Relaxed structures: amorphous Ti58Zn31Nb11 oxide

A learned potential made each cell by melting and quenching, and DFT then relaxed it at 0 K.

A cell of the glass, with its volume free (Nb4O63Ti21Zn11), relaxed in r2SCAN+rVV10:
99
Lattice="10.2881 0 0 0 10.2881 0 0 0 10.2881" pbc="T T T"
O 1.103 3.574 0.064
O 6.142 3.797 0.118
Zn 9.906 7.892 0.053
O 3.264 8.915 0.093
Zn 6.617 9.087 0.261
O 3.42 6.469 0.41
Nb 8.605 1.086 0.531
O 3.625 3.548 0.469
Ti 5.069 2.172 0.605
O 6.803 0.766 0.666
Zn 4.946 5.288 0.759
O 1.504 0.602 1.04
O 9.063 4.735 1.131
O 9.292 9.749 1.146
O 1.047 8.118 1.574
Ti 2.764 7.85 1.686
Ti 2.243 3.779 1.931
O 1.276 5.312 1.899
O 9.012 7.26 1.947
Zn 7.412 3.992 1.964
O 3.871 1.536 2.13
O 8.927 2.114 2.147
O 6.294 8.574 2.078
O 5.956 2.686 2.19
O 5.956 5.452 2.393
Zn 7.225 6.807 2.541
Ti 2.325 0.594 2.708
Ti 10.006 5.796 2.753
O 3.189 9.324 2.815
O 1.245 2.521 2.934
Ti 9.781 8.932 2.887
O 3.61 3.923 3.071
O 3.107 6.775 3.238
O 0.559 0.112 3.497
O 8.487 4.936 3.52
Ti 9.989 1.855 3.636
Ti 4.923 2.245 3.663
Ti 6.6 9.183 3.707
O 8.377 9.83 3.654
Zn 4.653 5.411 3.836
O 5.647 0.489 3.967
O 0.149 7.457 3.966
O 0.867 5.167 4.355
O 7.497 7.58 4.439
O 6.862 2.737 4.478
O 2.906 0.996 4.68
Ti 2.079 6.603 4.75
O 5.217 8.239 4.833
O 9.56 2.987 4.981
Zn 3.9 9.611 4.978
Ti 7.833 4.142 5.092
O 4.564 3.058 5.304
O 6.327 5.352 5.287
O 3.537 5.62 5.543
Zn 9.149 7.275 5.539
O 2.385 8.374 5.497
Zn 6.721 1.257 5.725
Ti 6.162 7.079 5.88
O 1.944 3.33 5.987
O 9.006 5.362 6.074
Ti 0.402 4.667 6.181
Ti 2.213 1.535 6.32
O 0.451 1.099 6.354
O 5.23 0.273 6.498
Ti 3.733 4.056 6.558
O 1.179 6.315 6.587
O 8.214 0.608 6.708
O 10.101 8.541 6.706
O 7.796 3.019 7.016
O 7.639 7.606 6.96
Nb 1.581 8.332 7.258
O 3.536 2.2 7.536
Nb 9.46 1.806 7.629
O 5.408 7.032 7.645
O 2.771 9.987 7.607
O 5.332 4.301 7.673
Zn 8.583 9.25 7.731
O 10.204 3.662 7.768
Ti 4.635 0.563 8.114
O 2.862 7.26 8.239
O 2.71 4.417 8.281
Nb 6.732 3.562 8.531
O 1.241 1.541 8.72
Ti 7.086 6.864 8.655
O 7.849 5.216 8.844
O 5.844 1.837 8.889
O 9.163 0.455 9.016
O 5.355 9.342 9.022
O 0.885 8.934 9.072
Ti 2.504 2.864 9.233
Ti 4.331 7.746 9.267
Zn 2.045 5.855 9.392
O 0.154 6.129 9.5
O 8.089 8.216 9.463
O 8.62 2.734 9.565
Ti 1.986 10.285 9.712
O 3.596 1.229 9.817
Ti 9.773 4.45 9.793
O 5.847 6.914 10.095

A cell of the glass, with its volume free (Nb4O63Ti21Zn11), relaxed in r2SCAN+rVV10:
99
Lattice="10.502 0 0 0 10.502 0 0 0 10.502" pbc="T T T"
Nb 2.967 5.451 0.093
O 1.489 6.59 0.437
Nb 3.901 10.424 0.355
O 7.484 1.006 0.593
O 4.639 1.791 0.716
O 9.174 3.889 0.664
Zn 5.173 7.639 0.697
O 10.274 0.811 0.817
O 8.626 9.057 0.865
Ti 10.436 5.292 0.996
O 1.407 4.082 1.057
O 5.815 9.524 1.08
O 6.466 3.499 1.266
Ti 7.342 5.147 1.258
Zn 8.951 2.129 1.437
O 8.889 6.332 1.498
O 3.831 4.567 1.609
Ti 10.328 9.475 1.558
O 6.043 6.281 1.893
Ti 4.767 2.898 2.189
O 3.479 10.324 2.176
Zn 6.595 0.267 2.35
O 3.831 7.435 2.341
O 1.409 8.959 2.504
Ti 1.865 4.05 2.873
O 0.259 5.365 2.881
O 9.746 8.053 2.984
O 3.121 2.533 3.122
O 7.97 4.773 3.096
O 10.092 10.467 3.224
O 5.8 1.748 3.281
O 8.373 1.965 3.34
Ti 4.62 5.797 3.262
Ti 9.164 6.306 3.443
Nb 3.232 8.824 3.401
O 5.478 4.194 3.603
O 2.815 5.329 3.826
O 0.879 3.036 3.992
Ti 7.219 3.327 4.024
O 7.337 9.95 3.969
Ti 0.43 8.746 4.242
O 4.726 9.44 4.347
Ti 8.793 0.403 4.369
Ti 2.174 1.774 4.654
O 5.024 6.736 4.739
O 7.849 7.002 4.655
Zn 6.355 8.314 4.712
O 1.72 10.482 4.712
O 2.091 7.947 4.76
Zn 5.245 0.827 4.884
O 10.289 6.761 5.164
O 8.669 3.867 5.255
Zn 1.597 6.019 5.301
O 9.706 9.348 5.528
O 3.674 1.661 5.706
O 6.403 2.76 5.651
O 8.965 1.134 6.145
O 1.123 2.201 6.324
Ti 8.732 7.274 6.296
Ti 9.71 3.055 6.404
Zn 4.371 6.044 6.427
O 2.739 4.982 6.491
O 7.493 8.784 6.568
O 5.665 0.147 6.655
Zn 1.492 0.224 6.708
O 0.173 4.418 7.148
Ti 6.655 3.476 7.277
Ti 9.073 10.06 7.281
O 7.853 6.243 7.425
Ti 1.926 3.708 7.542
O 5.619 5.019 7.503
O 5.042 7.767 7.474
O 3.066 10.151 7.567
Ti 4.228 1.082 7.655
O 8.411 3.195 7.85
O 9.692 8.175 7.844
Ti 6.128 9.312 7.781
O 0.116 0.11 8.099
O 3.117 2.406 8.065
O 1.854 7.314 8.137
O 5.792 2.378 8.372
Zn 3.402 8.414 8.375
O 7.817 10.277 8.603
Ti 6.379 6.348 8.671
O 0.475 2.636 9.106
Zn 9.539 4.042 9.147
O 2.405 4.598 9.135
O 5.139 10.471 9.131
Nb 0.404 7.522 9.191
O 6.642 8.119 9.44
O 10.04 5.881 9.592
Ti 0.657 1.006 9.712
O 7.159 5.323 9.868
O 4.533 6.224 9.872
O 2.387 0.727 10.12
Zn 6.279 2.273 10.198
O 3.569 8.677 10.304
O 0.536 9.023 10.331
Ti 7.332 9.729 10.413

A cell of the glass, with its volume free (Nb4O64Ti21Zn12), relaxed in r2SCAN+rVV10:
101
Lattice="10.5652 0 0 0 10.5652 0 0 0 10.5652" pbc="T T T"
O 5.714 1.199 0.015
O 10.464 4.264 0.038
O 0.703 9.962 0.044
Nb 2.053 0.87 0.192
Ti 2.382 6.511 0.193
Zn 6.998 5.03 0.282
O 0.272 6.939 0.286
O 8.702 2.194 0.449
Ti 5.229 7.471 0.559
O 5.789 9.278 0.715
Nb 4.943 2.748 0.763
O 4.09 5.987 0.811
Nb 10.097 8.579 0.812
Zn 1.8 3.684 0.938
O 2.967 8.127 0.89
O 0.797 1.992 0.996
Ti 10.265 5.415 1.436
O 8.464 5.744 1.451
O 5.949 4.119 1.638
O 2.759 0.102 1.745
O 8.566 8.407 1.806
O 3.387 3.14 1.924
O 1.665 5.562 1.859
Ti 9.553 2.198 2.037
O 6.09 6.928 2.277
O 0.687 8.667 2.414
Zn 5.628 10.326 2.365
O 5.234 1.739 2.535
O 10.326 3.79 2.555
Ti 2.647 8.968 2.569
Zn 4.722 5.354 2.678
Ti 7.801 6.874 2.845
O 10.269 0.795 2.996
O 7.258 0.407 3.157
O 4.426 9.104 3.206
O 10.226 6.129 3.34
O 8.316 2.839 3.449
Ti 3.861 2.707 3.742
O 2.92 7.252 3.658
Ti 1.765 5.763 3.848
O 3.289 4.668 3.936
Ti 6.679 1.97 4.044
Zn 8.543 10.022 4.057
O 2.298 1.947 4.213
Ti 9.378 4.358 4.204
O 7.873 5.468 4.166
O 5.61 3.568 4.256
Zn 10.382 7.978 4.251
O 8.207 8.079 4.278
O 2.192 9.776 4.379
Nb 0.917 0.538 4.487
O 4.903 1.308 4.889
O 0.776 4.368 4.858
O 5.405 6.762 4.944
Ti 4.259 8.123 4.873
O 10.153 9.76 5.037
Zn 6.229 5.033 5.267
O 1.084 6.965 5.349
O 5.614 9.36 5.593
O 7.432 1.398 5.737
Zn 6.975 7.938 5.698
O 9.213 3.604 5.877
O 0.285 1.626 5.967
Ti 5.271 0.424 6.439
Ti 0.693 3.503 6.508
O 3.433 7.938 6.572
Ti 8.847 1.845 6.879
O 6.867 4.796 7.023
Ti 0.857 7.105 7.15
O 3.635 10.494 7.086
O 2.379 3.216 7.276
O 1.039 5.239 7.357
O 9.72 7.132 7.365
O 5.071 2.176 7.461
O 7.109 7.586 7.533
O 9.232 0.159 7.634
O 4.385 5.248 7.77
Zn 8.277 5.985 7.796
O 1.212 8.989 7.833
Zn 3.143 1.624 8.082
O 10.195 2.941 8.063
Ti 6.176 3.436 8.076
Ti 3.165 8.804 8.125
Ti 2.716 4.881 8.214
Zn 5.52 6.701 8.206
O 6.254 10.304 8.194
O 7.762 2.405 8.28
Zn 7.873 9.217 8.287
Ti 0.1 10.156 8.694
O 1.243 0.985 8.843
O 2.309 6.954 8.833
O 4.63 8.226 9.159
O 8.232 4.781 9.321
Ti 9.21 3.315 9.555
O 3.429 10.297 9.57
O 9.242 9.088 9.661
Ti 5.279 10.188 9.736
O 5.625 3.774 9.757
O 2.442 4.71 9.972
O 3.301 2.229 10.135
O 6.41 6.703 10.085

A cell of the glass, with its volume free (Nb4O63Ti21Zn11), relaxed in r2SCAN+rVV10:
99
Lattice="10.4178 0 0 0 10.4178 0 0 0 10.4178" pbc="T T T"
O 4.88 2.828 0.361
Ti 1.216 9.495 0.443
Ti 10.061 2.287 0.513
O 8.37 1.369 0.648
O 6.246 4.907 0.558
O 9.699 4.186 0.653
O 10.236 8.378 0.651
O 3.112 5.905 0.824
O 0.542 0.676 0.918
Ti 6.895 6.594 0.886
Ti 3.383 1.963 1.137
O 1.817 2.805 1.088
O 5.014 9.93 1.112
O 7.519 8.525 1.415
Ti 5.735 3.825 1.969
O 8.31 6.214 2.025
O 5.473 7.153 2.07
Ti 9.271 7.972 2.128
Zn 2.214 6.924 2.192
O 1.952 8.924 2.222
O 0.324 6.412 2.285
O 9.714 2.542 2.448
O 7.023 2.769 2.45
Ti 9.878 4.829 2.439
Nb 5.971 9.158 2.511
Ti 8.278 1.324 2.642
O 3.337 0.856 2.728
O 4.115 3.2 2.722
O 9.296 10.021 2.754
Zn 1.158 2.161 2.915
O 6.678 0.295 3.24
O 1.092 4.136 3.554
O 5.859 4.997 3.592
O 4.35 8.832 3.595
O 3.307 6.311 3.735
Ti 2.586 9.611 3.822
Zn 3.003 4.463 3.904
Ti 5.046 6.802 3.93
O 9.542 7.975 4.012
O 1.103 0.634 4.05
O 9.109 4.678 4.109
O 6.779 7.988 4.101
Ti 4.215 1.767 4.156
O 8.776 1.347 4.515
Nb 9.922 9.79 4.625
O 5.833 2.222 4.929
Zn 8.696 6.499 4.896
O 2.996 2.782 5.002
O 1.458 8.74 4.951
O 3.643 0.38 5.317
Ti 6.35 4.209 5.306
Ti 0.315 4.511 5.288
O 8.243 9.646 5.61
O 4.999 7.495 5.714
Ti 7.435 1.229 5.778
Zn 1.335 1.574 5.848
O 7.222 5.689 5.808
O 0.053 6.173 5.774
Ti 6.518 8.656 5.869
O 4.688 4.586 6.019
O 5.988 0.007 6.34
O 10.34 2.977 6.297
O 7.625 3.107 6.27
O 1.987 4.635 6.285
O 0.13 0.143 6.359
Zn 1.35 7.415 6.593
Ti 3.269 3.663 7.013
Ti 4.362 0.764 7.056
Zn 4.636 6.328 7.174
O 7.111 7.87 7.336
O 2.559 1.864 7.363
O 8.283 1.108 7.502
O 10.105 8.073 7.468
Ti 9.036 3.028 7.628
O 4.946 2.467 7.74
O 2.926 7.016 7.723
Zn 7.542 5.982 7.778
Ti 9.898 9.708 7.902
O 9.022 4.752 8.009
O 3.826 9.797 7.987
O 5.81 5.226 8.329
O 3.341 4.395 8.736
Zn 1.651 1.326 8.964
O 0.938 9.937 8.996
O 10.236 2.271 9.063
O 7.304 2.892 9.074
Ti 5.632 3.621 9.141
O 5.945 0.269 9.234
Zn 7.304 8.443 9.182
Ti 7.545 0.96 9.347
O 8.568 9.81 9.274
O 0.886 6.037 9.436
Nb 2.637 6.122 9.481
Zn 9.529 5.563 9.74
O 7.952 6.674 9.753
O 5.497 7.894 9.786
Nb 4.32 9.335 9.819
O 2.771 8.303 10.156
O 3.037 0.637 10.286

A cell of the glass, with its volume free (Nb4O63Ti21Zn11), relaxed in r2SCAN+rVV10:
99
Lattice="10.5316 0 0 0 10.5316 0 0 0 10.5316" pbc="T T T"
O 6.228 5.346 0.024
Zn 10.177 9.768 0.044
O 6.521 0.098 0.082
Ti 4.373 5.677 0.077
O 1.155 0.483 0.16
O 3.925 9.8 0.255
Ti 0.355 2.112 0.44
O 6.746 2.847 0.444
O 2.78 6.429 0.8
Nb 7.999 4.532 0.882
O 9.478 3.451 1.25
O 4.19 1.743 1.31
O 8.44 6.277 1.391
Ti 4.88 0.052 1.548
Zn 8.115 0.671 1.564
O 4.42 4.444 1.623
O 6.082 8.882 1.701
O 9.001 9.319 1.692
O 0.361 7.105 1.771
Zn 2.816 3.266 1.884
Ti 5.629 2.899 2.107
O 1.098 2.432 2.211
Ti 9.186 7.667 2.37
O 6.353 1.179 2.461
O 6.982 4.149 2.56
O 8.986 1.656 3.242
Zn 4.221 5.609 3.248
Ti 10.316 3.04 3.339
O 2.419 4.905 3.252
O 10.185 4.936 3.317
Nb 1.082 6.178 3.44
O 4.365 7.571 3.371
O 4.417 10.19 3.416
O 7.448 7.263 3.545
Nb 6.071 8.496 3.543
O 4.671 2.683 3.721
O 1.838 8.069 3.72
Zn 7.282 5.343 4.014
O 9.919 7.453 4.169
O 6.965 10.071 4.291
Ti 5.35 1.165 4.444
Ti 3.331 8.795 4.592
O 9.877 10.033 4.587
Ti 8.463 0.623 4.674
O 5.484 5.501 4.692
O 0.629 2.866 4.851
O 6.893 2.004 5.082
Ti 0.551 8.849 5.123
O 2.068 10.186 5.18
O 8.305 4.527 5.376
O 1.066 6 5.402
O 5.195 8.62 5.447
Zn 9.595 6.007 5.704
O 4.273 1.039 5.928
Zn 1.721 3.965 5.858
O 2.62 7.978 6.059
O 3.378 4.902 6.242
O 8.856 1.374 6.284
Ti 7.728 3.076 6.399
Ti 5.176 5.329 6.441
Ti 2.365 0.68 6.787
O 0.064 8.507 6.809
O 7.827 8.631 6.885
O 6.001 3.706 6.981
Ti 6.092 8.157 7.024
O 6.683 6.326 7.141
Ti 2.547 6.49 7.103
O 0.609 0.962 7.241
Zn 4.638 2.39 7.298
O 9.387 3.465 7.326
O 4.375 6.85 7.354
O 2.646 2.553 7.483
O 9.428 6.324 7.649
O 1.265 4.873 7.656
Ti 9.279 8.332 8.087
Nb 9.612 1.454 8.18
O 7.575 1.966 8.238
O 2.846 10.3 8.187
O 5.523 9.223 8.415
Ti 9.992 4.786 8.464
O 9.291 10.141 8.57
O 2.188 7.253 8.791
Ti 2.204 3.731 8.893
Zn 7.12 6.025 8.97
O 4.763 1.75 9.107
Zn 3.548 8.662 9.063
O 0.211 2.789 9.155
O 3.698 4.737 9.166
O 8.463 4.669 9.533
O 7.632 7.906 9.493
Ti 6.448 1.662 9.625
O 10.384 8.024 9.76
Zn 3.031 0.907 9.988
O 0.667 5.173 10.002
O 4.891 7.419 10.108
Ti 6.189 8.721 10.131
Ti 1.206 6.812 10.424
O 9.244 1.2 10.513
O 2.236 2.843 10.492

A cell of the glass, with its volume free (Nb4O63Ti21Zn11), relaxed in r2SCAN+rVV10:
99
Lattice="10.6135 0 0 0 10.6135 0 0 0 10.6135" pbc="T T T"
O 4.295 3.047 0.137
O 2.589 5.307 0.124
O 6.982 7.754 0.428
O 10.172 5.485 0.458
Zn 3.397 7.016 0.68
O 8.632 0.074 0.96
O 7.33 4.554 1.117
Zn 0.603 8.966 1.08
O 1.612 0.035 1.18
O 4.843 8.871 1.164
Ti 0.671 1.549 1.285
O 1.823 2.924 1.347
Zn 1.129 4.801 1.323
O 4.36 1.014 1.513
Zn 8.903 5.964 1.709
O 4.994 6.28 1.729
O 2.208 8.022 1.851
Ti 3.699 2.836 1.987
Zn 3.304 9.918 1.957
Nb 6.28 8.122 2.222
Ti 8.274 0.419 2.624
O 5.278 3.62 2.589
O 10.055 1.446 2.67
Ti 7.271 3.846 2.848
O 8.139 7.377 2.804
O 6.814 9.777 2.822
O 3.007 4.49 2.903
O 10.588 8.594 2.878
O 0.699 5.792 2.95
O 8.966 4.495 3.184
O 7.438 1.995 3.295
Nb 4.662 5.479 3.371
Ti 1.346 7.386 3.525
O 2.917 2.098 3.564
O 3.196 6.793 3.94
O 5.489 7.447 3.927
O 3.784 9.993 3.905
O 6.54 5.102 4.034
Ti 9.174 8.309 4.083
O 9.06 10.238 4.168
O 0.498 3.231 4.304
Ti 10.526 1.491 4.484
Ti 10.26 5.035 4.543
Ti 2.399 3.756 4.759
O 10.312 7.06 4.776
O 1.305 0.501 4.939
Ti 3.457 0.954 4.903
Nb 4.003 8.31 5.025
Zn 6.862 1.476 5.124
O 4.142 4.451 5.136
O 1.965 8.552 5.147
O 4.978 1.807 5.302
O 1.37 5.122 5.536
O 7.854 7.817 5.638
Zn 7.269 5.91 5.702
O 8.995 4.989 5.814
O 5.465 9.195 5.839
O 9.41 1.788 5.906
O 2.626 2.535 6.098
O 6.939 3.071 6.312
O 7.325 0.113 6.413
Ti 5.22 3.592 6.466
O 10.255 9.561 6.521
Ti 1.528 9.783 6.485
O 3.227 0.027 6.633
O 3.837 7.409 6.646
Ti 6.958 8.86 6.807
O 5.779 5.398 6.91
Ti 9.017 0.301 6.994
Zn 8.598 3.56 7.133
Zn 1.158 5.382 7.416
O 1.095 0.888 7.776
Ti 2.977 1.578 7.866
O 4.473 2.849 7.975
O 10.411 3.851 7.994
O 3.007 5.38 8.05
Ti 4.597 6.477 8.028
O 1.479 8.699 7.971
O 10.268 6.514 8.086
O 8.467 9.269 8.129
O 6.154 7.846 8.173
Nb 10.256 8.355 8.342
O 9.04 1.361 8.47
Ti 0.265 2.244 8.729
O 7.846 4.396 8.914
O 2.06 2.907 8.986
O 3.628 0.678 9.314
Zn 9.568 5.141 9.374
Ti 3.369 4.251 9.542
O 5.139 5.095 9.463
O 4.165 7.586 9.585
O 6.113 10.34 9.819
Zn 7.932 0.677 9.919
Ti 5.753 8.537 9.943
Ti 6.573 4.047 10.099
O 10.319 8.615 10.113
O 6.633 2.201 10.188
Ti 4.955 1.218 10.41
O 10.381 2.098 10.452
